Relaxed surfaces of Zr3SiO (Cmcm)

Miller indices refer to the conventional cell with roughly a = 3.5 Å, b = 11.1 Å, c = 8.5 Å. A slab's termination, or an adsorbate's site, needn't be the most stable one. Unless it was free, the lattice is the bulk crystal's, which may come from another functional.

A (130) slab (8 O, 8 Si and 24 Zr atoms), relaxed in r2SCAN:
40
Lattice="7.6372 0 0 0 8.4977 0 0 0 23.8089" pbc="T T F"
Si 2.114 6.373 7.412
Zr 7.476 4.769 7.91
Zr 4.764 6.373 7.874
Zr 7.476 7.978 7.91
O 5.163 0.016 8.087
O 5.163 4.233 8.087
Si 0.714 2.124 8.307
Zr 2.928 0.455 8.425
Zr 2.928 3.794 8.425
Zr 5.651 2.124 8.598
Si 7.242 6.373 10.002
Zr 2.32 6.373 10.177
Zr 5.096 4.703 10.457
Zr 5.096 8.044 10.457
O 2.786 0.017 10.642
O 2.786 4.232 10.642
Zr 0.506 0.494 10.785
Zr 0.506 3.755 10.785
Zr 3.317 2.124 11.149
Si 5.999 2.124 11.222
Si 4.829 6.373 12.587
Zr 7.511 6.373 12.659
Zr 2.685 4.743 13.024
Zr 2.685 8.004 13.024
O 0.405 4.266 13.167
O 0.405 8.481 13.167
Zr 5.732 0.454 13.352
Zr 5.732 3.795 13.352
Zr 0.872 2.124 13.632
Si 3.586 2.124 13.807
Zr 5.178 6.373 15.211
Zr 0.263 4.704 15.384
Zr 0.263 8.042 15.384
Si 2.477 6.373 15.502
O 5.665 4.264 15.722
O 5.665 8.482 15.722
Zr 3.353 0.52 15.899
Zr 6.065 2.124 15.935
Zr 3.353 3.729 15.899
Si 1.077 2.124 16.397

A (130) slab with F added as an adsorbate (1 F, 8 O, 8 Si and 24 Zr atoms), relaxed in r2SCAN with the first 20 atoms held:
41
Lattice="7.6372 0 0 0 8.4977 0 0 0 23.8089" pbc="T T F"
Si 2.114 6.373 6.162
Zr 4.764 6.373 6.624
Zr 7.476 4.769 6.66
Zr 7.476 7.978 6.66
O 5.163 0.016 6.837
O 5.163 4.233 6.837
Si 0.714 2.124 7.057
Zr 2.928 0.455 7.175
Zr 2.928 3.794 7.175
Zr 5.651 2.124 7.348
Si 7.242 6.373 8.752
Zr 2.32 6.373 8.927
Zr 5.096 4.703 9.207
Zr 5.096 8.044 9.207
O 2.786 0.017 9.392
O 2.786 4.232 9.392
Zr 0.506 0.494 9.535
Zr 0.506 3.755 9.535
Zr 3.317 2.124 9.899
Si 5.999 2.124 9.972
Si 4.835 6.373 11.342
Zr 7.51 6.373 11.406
Zr 2.688 4.745 11.768
Zr 2.688 8.001 11.768
O 0.401 4.269 11.914
O 0.401 8.477 11.914
Zr 5.718 0.466 12.116
Zr 5.718 3.782 12.116
Zr 0.858 2.124 12.337
Si 3.558 2.124 12.547
Zr 5.181 6.373 13.971
Zr 0.283 4.697 14.132
Zr 0.283 8.049 14.131
Si 2.479 6.373 14.269
O 5.695 4.275 14.478
O 5.695 8.471 14.477
Zr 3.349 0.512 14.648
Zr 3.349 3.736 14.648
Zr 6.105 2.124 14.713
Si 1.054 2.124 15.097
F 4.318 2.124 15.991

A (130) slab with F added as an adsorbate (1 F, 8 O, 8 Si and 24 Zr atoms), relaxed in r2SCAN with the first 20 atoms held:
41
Lattice="7.6372 0 0 0 8.4977 0 0 0 23.8089" pbc="T T F"
Si 2.114 6.373 6.162
Zr 4.764 6.373 6.624
Zr 7.476 4.769 6.66
Zr 7.476 7.978 6.66
O 5.163 0.016 6.837
O 5.163 4.233 6.837
Si 0.714 2.124 7.057
Zr 2.928 0.455 7.175
Zr 2.928 3.794 7.175
Zr 5.651 2.124 7.348
Si 7.242 6.373 8.752
Zr 2.32 6.373 8.927
Zr 5.096 4.703 9.207
Zr 5.096 8.044 9.207
O 2.786 0.017 9.392
O 2.786 4.232 9.392
Zr 0.506 0.494 9.535
Zr 0.506 3.755 9.535
Zr 3.317 2.124 9.899
Si 5.999 2.124 9.972
Si 4.838 6.373 11.355
Zr 7.518 6.373 11.426
Zr 2.695 4.735 11.758
Zr 2.695 8.011 11.758
O 0.414 4.265 11.931
O 0.414 8.482 11.931
Zr 5.738 0.458 12.106
Zr 5.738 3.791 12.107
Zr 0.87 2.124 12.352
Si 3.573 2.125 12.535
Zr 5.223 6.373 13.999
Zr 0.307 4.741 14.158
Si 2.534 6.373 14.217
Zr 0.307 8.006 14.158
O 5.639 0.044 14.455
O 5.639 4.205 14.454
Zr 3.369 0.521 14.625
Zr 3.37 3.728 14.625
Zr 6.105 2.125 14.704
Si 1.109 2.124 15.119
F 6.986 6.373 15.391

A (130) slab (6 O, 6 Si and 18 Zr atoms), relaxed in RPBE:
30
Lattice="7.7073 0 0 0 8.5581 0 0 0 21.3181" pbc="T T F"
Si 2.139 6.419 7.389
Zr 7.53 4.809 7.92
Zr 4.804 6.419 7.946
Zr 7.53 8.028 7.92
O 5.191 0.032 8.109
O 5.191 4.247 8.109
Si 0.691 2.14 8.267
Zr 2.939 0.467 8.423
Zr 2.939 3.812 8.423
Zr 5.677 2.14 8.647
Si 7.269 6.419 10.024
Zr 2.294 6.419 10.145
Zr 5.142 4.768 10.578
Zr 5.142 8.069 10.578
O 2.829 0 10.659
Zr 0.515 0.489 10.74
Zr 0.515 3.79 10.74
O 2.829 4.279 10.659
Zr 3.363 2.14 11.173
Si 6.096 2.14 11.295
Zr 7.687 6.419 12.671
Zr 2.718 4.746 12.896
Zr 2.718 8.091 12.896
Si 4.966 6.419 13.051
O 0.466 4.311 13.209
O 0.466 8.526 13.209
Zr 5.834 0.53 13.398
Zr 0.853 2.14 13.372
Zr 5.834 3.749 13.398
Si 3.518 2.14 13.929

A (130) slab with H added as an adsorbate (1 H, 6 O, 6 Si and 18 Zr atoms), relaxed in RPBE with the first 16 atoms held:
31
Lattice="7.7073 0 0 0 8.5581 0 0 0 21.3181" pbc="T T F"
Si 2.139 6.419 6.139
Zr 7.53 4.809 6.67
Zr 4.804 6.419 6.696
Zr 7.53 8.028 6.67
O 5.191 0.032 6.859
O 5.191 4.247 6.859
Si 0.691 2.14 7.017
Zr 2.939 0.467 7.173
Zr 2.939 3.812 7.173
Zr 5.677 2.14 7.397
Si 7.269 6.419 8.774
Zr 2.294 6.419 8.895
Zr 5.142 4.768 9.328
Zr 5.142 8.069 9.328
O 2.829 0 9.409
O 2.829 4.279 9.409
Zr 0.504 0.489 9.51
Zr 0.504 3.79 9.51
Zr 3.362 2.139 9.905
Si 6.077 2.139 10.042
Zr 7.665 6.419 11.419
Zr 2.711 4.729 11.649
Zr 2.711 8.108 11.649
Si 4.935 6.418 11.798
O 0.462 4.322 11.964
O 0.463 8.515 11.964
Zr 5.83 0.52 12.167
Zr 0.835 2.139 12.166
Zr 5.83 3.759 12.167
Si 3.486 2.14 12.658
H 6.704 2.14 13.216

A (130) slab with H added as an adsorbate (1 H, 6 O, 6 Si and 18 Zr atoms), relaxed in RPBE with the first 16 atoms held:
31
Lattice="7.7073 0 0 0 8.5581 0 0 0 21.3181" pbc="T T F"
Si 2.139 6.419 6.139
Zr 7.53 4.809 6.67
Zr 4.804 6.419 6.696
Zr 7.53 8.028 6.67
O 5.191 0.032 6.859
O 5.191 4.247 6.859
Si 0.691 2.14 7.017
Zr 2.939 0.467 7.173
Zr 2.939 3.812 7.173
Zr 5.677 2.14 7.397
Si 7.269 6.419 8.774
Zr 2.294 6.419 8.895
Zr 5.142 4.768 9.328
Zr 5.142 8.069 9.328
O 2.829 0 9.409
O 2.829 4.279 9.409
Zr 0.512 0.491 9.496
Zr 0.512 3.788 9.496
Zr 3.365 2.14 9.895
Si 6.081 2.14 10.033
Zr 0.008 6.419 11.441
Zr 2.735 4.778 11.656
Zr 2.735 8.059 11.656
Si 5.003 6.419 11.797
O 0.439 0.022 11.92
O 0.439 4.257 11.92
Zr 5.833 0.533 12.137
Zr 0.877 2.14 12.131
Zr 5.833 3.746 12.137
H 1.851 6.419 12.582
Si 3.532 2.14 12.659

A (130) slab with OH added as an adsorbate (1 H, 7 O, 6 Si and 18 Zr atoms), relaxed in RPBE with the first 16 atoms held:
32
Lattice="7.7073 0 0 0 8.5581 0 0 0 21.3181" pbc="T T F"
Si 2.139 6.419 6.139
Zr 7.53 4.809 6.67
Zr 4.804 6.419 6.696
Zr 7.53 8.028 6.67
O 5.191 0.032 6.859
O 5.191 4.247 6.859
Si 0.691 2.14 7.017
Zr 2.939 0.467 7.173
Zr 2.939 3.812 7.173
Zr 5.677 2.14 7.397
Si 7.269 6.419 8.774
Zr 2.294 6.419 8.895
Zr 5.142 4.768 9.328
Zr 5.142 8.069 9.328
O 2.829 0 9.409
O 2.829 4.279 9.409
Zr 0.509 0.492 9.507
Zr 0.509 3.787 9.507
Zr 3.368 2.14 9.904
Si 6.08 2.14 10.046
Zr 7.681 6.419 11.419
Zr 2.725 4.74 11.649
Zr 2.725 8.097 11.649
Si 4.956 6.418 11.808
O 0.489 4.324 11.948
O 0.489 8.513 11.947
Zr 5.821 0.524 12.161
Zr 0.858 2.14 12.182
Zr 5.821 3.755 12.161
Si 3.466 2.139 12.653
O 6.786 2.139 13.564
H 6.637 2.14 14.521

A (130) slab with OH added as an adsorbate (1 H, 7 O, 6 Si and 18 Zr atoms), relaxed in RPBE with the first 16 atoms held:
32
Lattice="7.7073 0 0 0 8.5581 0 0 0 21.3181" pbc="T T F"
Si 2.139 6.419 6.139
Zr 7.53 4.809 6.67
Zr 4.804 6.419 6.696
Zr 7.53 8.028 6.67
O 5.191 0.032 6.859
O 5.191 4.247 6.859
Si 0.691 2.14 7.017
Zr 2.939 0.467 7.173
Zr 2.939 3.812 7.173
Zr 5.677 2.14 7.397
Si 7.269 6.419 8.774
Zr 2.294 6.419 8.895
Zr 5.142 4.768 9.328
Zr 5.142 8.069 9.328
O 2.829 0 9.409
O 2.829 4.279 9.409
Zr 0.509 0.49 9.498
Zr 0.509 3.789 9.498
Zr 3.357 2.14 9.895
Si 6.076 2.14 10.023
Zr 0.027 6.419 11.463
Zr 2.765 4.784 11.672
Zr 2.765 8.053 11.672
Si 5.041 6.419 11.778
O 0.434 0.047 11.9
O 0.434 4.232 11.9
Zr 5.854 0.533 12.124
Zr 0.901 2.14 12.135
Zr 5.854 3.746 12.124
Si 3.551 2.139 12.664
O 1.81 6.419 12.956
H 1.84 6.418 13.926
